Relaxed structures from a DFT study of a Si dangling bond (backed by three O) near the interface of SiO2 on Si(001) (model 3)

They can include metastable forms and reference structures, such as a clean host or a free molecule. Learned potentials proposed many of the starting structures, and made any amorphous part.

A reaction's end (H7O70Si133, net moment 1 μB), relaxed in HSE06:
210
Lattice="10.8886 0 0 0 10.8886 0 0.5359 0.1607 30.0152" pbc="T T T"
Si 1.776 0.991 0.14
H 1.469 2.434 0.138
O 2.851 8.18 0.191
O 8.36 2.7 0.283
Si 4.382 4.106 0.647
Si 1.683 7.098 0.628
Si 3.991 9.274 0.69
Si 7.277 1.563 0.781
Si 7.479 7.359 0.811
Si 9.15 9.093 0.759
Si 9.475 3.764 0.857
Si 2.836 5.419 1.885
Si 2.849 0.012 1.989
Si 5.686 2.768 2.048
Si 8.355 5.504 1.998
Si 0.103 8.203 1.976
Si 5.616 8.175 2.001
Si 8.313 10.838 2.108
Si 10.923 2.689 2.291
Si 4.241 1.389 3.328
Si 4.236 6.753 3.304
Si 1.518 4.113 3.373
Si 6.993 4.153 3.406
Si 9.735 6.791 3.397
Si 1.453 9.569 3.352
Si 6.863 9.567 3.436
Si 9.646 1.248 3.535
Si 2.859 8.162 4.647
Si 2.879 2.736 4.71
Si 5.576 5.455 4.745
Si 8.299 8.167 4.709
Si 5.54 0.046 4.774
Si 8.302 2.732 4.767
Si 0.18 5.452 4.773
Si 0.158 10.841 4.836
Si 1.517 1.376 6.1
Si 6.921 1.393 6.124
Si 4.225 4.089 6.097
Si 9.691 4.074 6.103
Si 1.534 6.833 6.092
Si 6.944 6.82 6.092
Si 4.184 9.522 6.07
Si 9.643 9.494 6.129
Si 8.309 5.438 7.435
Si 5.568 8.185 7.438
Si 2.848 10.884 7.449
Si 0.148 2.715 7.468
Si 5.573 2.745 7.472
Si 2.874 5.46 7.456
Si 0.14 8.152 7.457
Si 8.292 10.899 7.459
Si 4.205 1.371 8.792
Si 9.659 1.361 8.832
Si 1.512 4.083 8.808
Si 6.953 4.095 8.818
Si 4.229 6.822 8.827
Si 9.675 6.782 8.799
Si 1.481 9.53 8.811
Si 6.916 9.549 8.81
Si 8.29 8.15 10.116
Si 2.874 2.727 10.168
Si 8.295 2.73 10.193
Si 11.031 5.423 10.157
Si 5.602 5.455 10.174
Si 2.845 8.184 10.176
Si 5.551 10.928 10.156
Si 11.02 10.879 10.18
Si 1.519 1.356 11.515
Si 6.88 1.396 11.543
Si 4.248 4.088 11.53
Si 9.679 4.088 11.542
Si 1.503 6.771 11.515
Si 6.964 6.815 11.529
Si 9.625 9.493 11.486
Si 4.191 9.587 11.52
Si 10.958 8.087 12.822
Si 5.578 8.219 12.807
Si 8.215 10.836 12.8
Si 11.059 2.708 12.852
Si 2.91 5.448 12.883
Si 8.322 5.452 12.911
Si 2.85 10.924 12.941
Si 5.562 2.772 12.977
Si 9.598 1.311 14.053
Si 1.429 9.435 14.118
Si 1.562 4.053 14.214
Si 4.279 6.889 14.195
Si 6.883 9.52 14.244
Si 6.966 4.16 14.33
Si 9.658 6.792 14.319
Si 4.199 1.41 14.371
Si 10.876 10.748 15.371
Si 8.376 2.674 15.507
Si 2.812 8.172 15.508
Si 11.101 5.39 15.568
Si 5.76 5.756 15.64
Si 8.248 8.184 15.631
Si 3.035 2.969 15.747
Si 5.58 10.9 15.659
O 1.05 0.871 16.1
Si 10.105 3.647 16.754
Si 4.208 4.627 16.85
Si 7.264 1.152 16.902
Si 1.783 6.559 16.874
Si 4.004 9.628 16.87
Si 9.39 9.751 16.882
Si 0.81 2.006 17.227
O 2.324 2.6 17.232
Si 6.904 7.122 17.25
O 3.006 5.607 17.405
O 8.34 10.906 17.408
H 3.097 10.559 17.595
O 5.011 4.01 18.122
H 9.692 4.04 18.113
O 6.746 2.003 18.194
O 1.054 7.199 18.18
O 9.981 8.986 18.206
Si 5.369 8.53 18.37
O 11.176 1.23 18.546
Si 6.3 3.402 18.867
O 7.544 4.45 18.903
Si 10.605 7.675 18.935
O 9.544 6.441 18.951
Si 7.973 6.013 19.131
O 5.978 9.808 19.225
O 4.759 7.516 19.516
Si 10.899 1.233 20.132
O 5.822 3.107 20.365
O 11.037 8.13 20.424
O 9.313 1.167 20.502
O 4.654 0.774 20.736
O 0.642 2.597 20.681
O 7.709 6.298 20.723
Si 5.641 10.389 20.703
O 0.684 10.771 20.736
O 3.234 2.932 20.994
Si 4.553 7.663 21.12
Si 4.698 2.322 21.208
O 1.593 4.949 21.381
Si 10.924 9.431 21.377
O 7.026 10.87 21.353
O 3.03 7.255 21.465
O 4.903 9.197 21.525
Si 8.581 0.233 21.616
Si 1.77 3.333 21.559
O 9.344 9.698 21.626
O 5.516 6.692 21.968
Si 6.998 6.094 22.17
Si 2.318 6.066 22.296
O 6.937 4.538 22.629
O 5.184 2.494 22.744
O 0.771 9.157 22.779
O 8.722 0.932 23.055
O 1.517 2.821 23.063
O 3.463 5.259 23.102
O 1.31 6.68 23.387
O 7.709 6.919 23.369
Si 6.164 3.474 23.585
H 1.946 3.243 23.811
Si 0.647 8.043 23.938
O 10.002 7.739 24.251
O 7.172 2.539 24.424
Si 8.069 1.198 24.497
Si 3.895 5.113 24.639
O 5.289 4.313 24.657
Si 8.574 7.2 24.707
O 7.165 10.795 24.933
H 3.529 10.627 25.216
O 2.695 4.236 25.291
O 4.063 6.562 25.317
O 1.359 8.554 25.272
O 9.296 1.459 25.508
O 8.736 5.816 25.546
O 7.931 8.353 25.657
O 5.42 8.827 25.752
O 2.806 10.726 25.834
Si 6.875 9.547 25.935
O 0.735 2.706 26.177
Si 4.529 7.637 26.433
Si 2.11 9.393 26.426
Si 10.137 2.232 26.641
Si 2.018 3.583 26.605
O 9.339 3.604 27.009
Si 8.97 5.186 27.019
O 3.222 8.367 27.046
O 3.128 2.66 27.309
O 6.93 10.179 27.43
O 5.331 4.106 27.456
O 5.375 6.798 27.54
O 1.045 9.903 27.524
O 1.625 4.794 27.589
O 10.181 6.016 27.735
O 10.32 1.147 27.835
O 5.359 1.421 27.809
O 7.601 5.378 27.848
Si 4.553 2.801 28.04
Si 6.019 5.423 28.117
Si 6.178 0.213 28.529
Si 10.989 10.731 28.542
Si 0.59 5.525 28.581
H 3.191 0.812 29.019
O 9.896 9.72 29.192
O 1.4 6.713 29.318
H 7.702 7.278 29.4
O 5.205 10.134 29.385
O 7.257 0.937 29.481
O 4.333 3.124 29.621
O 10.942 4.444 29.645
O 5.748 5.337 29.718
O 0.922 0.34 29.842
